Relaxed surfaces of ZnHgAs2P2 (P21/c)

Miller indices refer to the conventional cell with roughly a = 9.4 Å, b = 7.6 Å, c = 8.0 Å, beta = 102.4°. A slab's termination, or an adsorbate's site, needn't be the most stable one. Unless it was free, the lattice is the bulk crystal's, which may come from another functional.

A (100) slab (16 As, 8 Hg, 16 P and 8 Zn atoms), relaxed in r2SCAN:
48
Lattice="7.5341 0 0 0 8.0185 0 0 0 30.4743" pbc="T T F"
As 7.271 0.969 7.105
As 4.031 4.978 7.105
Hg 4.647 1.075 7.416
Hg 6.654 5.084 7.416
As 0 2.895 8.581
P 3.882 3.192 8.591
As 3.767 6.904 8.581
P 7.419 7.201 8.591
P 5.621 3.071 9.944
P 5.68 7.08 9.944
Zn 2.01 3.033 10.053
Zn 1.757 7.042 10.053
Zn 5.511 1.068 11.188
Zn 5.79 5.077 11.188
P 1.926 1.026 11.292
P 1.841 5.035 11.292
As 0.015 1.088 12.639
As 3.752 5.097 12.639
P 3.642 0.978 12.656
P 0.125 4.987 12.656
As 0.464 3.088 13.949
As 3.303 7.097 13.949
Hg 3.113 2.99 14.17
Hg 0.654 7 14.17
Hg 6.88 3.16 16.304
Hg 4.421 7.169 16.304
As 4.231 3.062 16.525
As 7.07 7.071 16.525
As 7.52 1.053 17.836
P 3.892 1.163 17.818
As 3.782 5.062 17.836
P 7.409 5.172 17.818
P 5.608 1.115 19.182
P 5.693 5.124 19.182
Zn 2.023 1.073 19.287
Zn 1.744 5.082 19.287
Zn 5.777 3.117 20.421
Zn 5.524 7.126 20.421
P 1.854 3.079 20.53
P 1.913 7.088 20.53
P 0.115 2.958 21.884
As 3.767 3.255 21.894
P 3.652 6.967 21.884
As 0 7.264 21.894
Hg 2.887 1.066 23.058
Hg 0.88 5.075 23.058
As 0.263 1.172 23.37
As 3.504 5.181 23.37

A (110) slab (16 As, 8 Hg, 16 P and 8 Zn atoms), relaxed in r2SCAN:
48
Lattice="8.0185 0 0 -1.9592 11.9209 0 0 0 23.7961" pbc="T T F"
As 4.999 1.929 6.957
As 1.249 8.713 7.131
P 4.871 8.745 7.27
Hg 1.104 1.83 7.633
Zn 7.003 5.616 7.616
As 6.906 3.2 7.737
Zn 3.071 5.428 7.691
P 3.24 3.129 7.845
P 4.996 6.666 7.906
P 1.065 6.539 7.971
Hg -0.963 9.409 8.358
As 3.078 9.438 8.571
Hg 5.105 0.111 8.86
As -0.954 11.898 9.494
P 3.107 3.082 10.047
P 7.078 3.01 10.073
P 0.982 6.452 10.193
As 5.127 6.414 10.278
P 7.084 0.853 10.47
As 3.049 0.8 10.572
As -0.893 7.761 10.605
Zn 1.067 4.107 10.734
Hg 2.98 8.008 10.788
Zn 5.11 3.983 10.949
Zn 7.008 0.812 12.847
Hg -0.839 8.708 13.008
Zn 3.033 0.688 13.063
As 1.051 3.995 13.224
As 3.034 8.955 13.191
P 5.035 3.942 13.326
As 5.033 10.302 13.519
P 1.159 10.264 13.603
P 0.993 1.713 13.749
P 5.041 1.785 13.723
As 3.095 4.818 14.302
Hg 7.013 4.684 14.936
As -0.937 7.278 15.225
Hg 3.104 7.307 15.439
P 1.076 10.177 15.825
P 5.164 10.05 15.89
P 0.86 1.666 15.951
As 5.212 1.595 16.059
Zn -0.93 11.288 16.105
Hg 2.996 2.965 16.163
Zn 3.156 11.1 16.181
P 5.288 7.971 16.526
As 0.892 8.003 16.665
As 7.12 2.866 16.839

A (010) slab (16 As, 8 Hg, 16 P and 8 Zn atoms), relaxed in r2SCAN:
48
Lattice="8.0185 0 0 -1.9592 9.2382 0 0 0 29.1866" pbc="T T F"
As 3.326 1.682 6.855
P 6.667 1.786 6.964
Hg 0.962 2.606 7.101
As 5.016 3.393 7.237
P 6.903 0.716 8.866
P 3.004 0.663 8.956
Zn -1.052 8.963 9.302
Zn 3.029 8.833 9.482
Hg 4.925 3.674 9.819
As 1.051 3.333 10.07
P 2.945 2.097 10.643
As 7.048 2.137 10.754
As -0.97 7.146 10.9
P 3.098 7.117 11.024
As 5.021 5.861 11.297
Hg 1.125 5.448 11.555
Zn 3.027 0.595 12.535
P 3.071 8.561 12.677
Zn 7.042 0.596 12.761
P -0.93 8.566 12.753
Hg 5.126 5.707 13.946
As 0.999 5.911 14.155
P -0.888 7.226 14.493
As 3.057 2.021 14.59
As 3.002 7.217 14.597
P 6.947 2.012 14.694
As 5.06 3.327 15.031
Hg 0.933 3.531 15.24
P 6.989 0.672 16.434
Zn -0.982 8.643 16.426
P 2.989 0.678 16.51
Zn 3.033 8.643 16.652
Hg 4.934 3.79 17.631
As 1.038 3.377 17.89
P 2.961 2.121 18.163
As 7.029 2.092 18.287
As -0.988 7.101 18.433
P 3.115 7.141 18.543
As 5.008 5.905 19.117
Hg 1.135 5.564 19.368
Zn 3.03 0.405 19.704
Zn 7.111 0.275 19.885
P 3.056 8.576 20.23
P -0.844 8.523 20.321
As 1.043 5.846 21.95
Hg 5.097 6.632 22.086
P -0.608 7.452 22.223
As 2.733 7.556 22.331

A (210) slab (24 As, 12 Hg, 24 P and 12 Zn atoms), relaxed in r2SCAN with the first 32 atoms held:
72
Lattice="8.0185 0 0 -1.9592 17.6747 0 0 0 27.3853" pbc="T T F"
Hg 6.991 6.128 11.151
Zn 5.078 0.202 11.282
P 0.98 2.781 11.416
As 5.1 2.689 11.482
P 1.161 11.705 12.031
As 5.059 11.797 11.965
Zn 5.081 14.284 12.166
Hg 3.168 8.357 12.297
Zn 1.072 14.077 12.292
As 7.107 3.754 12.353
Hg 2.982 4.026 12.439
As 7.061 8.311 12.578
P -0.932 14.803 13.3
P 3.077 14.853 13.269
P 3.03 17.033 13.515
As -0.869 17.133 13.462
As 1.05 8.604 13.923
P 5.17 8.704 13.871
P 1.114 10.935 14.085
P 5.123 10.884 14.116
As 1.139 17.426 14.807
Hg 7.178 4.036 14.946
As 3.052 4.308 15.033
Zn -0.89 11.66 15.093
Hg 5.032 17.38 15.089
Zn 3.119 11.453 15.22
As 3.141 13.94 15.42
P -0.979 14.032 15.354
As 5.059 5.374 15.903
P 1.161 5.282 15.969
Zn 5.081 7.861 16.104
Hg 3.168 1.934 16.235
As 3.036 17.248 6.892
Hg -0.863 16.81 7.479
As 6.93 0.527 8.029
P 3.193 0.443 8.079
Hg 3.129 15.148 8.514
As -0.987 14.438 8.59
Zn 3.045 2.688 8.742
Zn 6.993 2.86 8.734
P 1.033 3.664 9.375
P 4.993 3.775 9.356
As 1.114 5.989 9.437
P 4.937 5.939 9.551
P 5.237 15.095 9.931
As 0.949 14.994 9.972
P 1.113 17.337 10.142
P 5.134 17.278 10.191
As 3.058 6.153 10.906
As 3.044 10.778 10.943
Zn 1.078 0.42 11.171
Hg -0.86 10.55 11.29
Hg 1.042 15.188 16.095
Zn 1.062 7.643 16.214
As 5.157 14.96 16.443
As 7.101 1.91 16.479
P -0.931 8.4 17.243
P 3.066 8.459 17.195
As -0.768 10.743 17.414
P 2.963 10.642 17.454
P 5.223 2.123 17.834
As 1.027 2.074 17.949
P 5.166 4.288 18.029
P 1.107 4.399 18.01
Zn 7.114 5.375 18.644
Zn 3.167 5.203 18.651
As 1.169 11.3 18.795
Hg 5.071 10.59 18.871
P 6.966 7.62 19.306
As 3.23 7.535 19.356
Hg 1.044 8.928 19.906
As 5.164 8.49 20.493
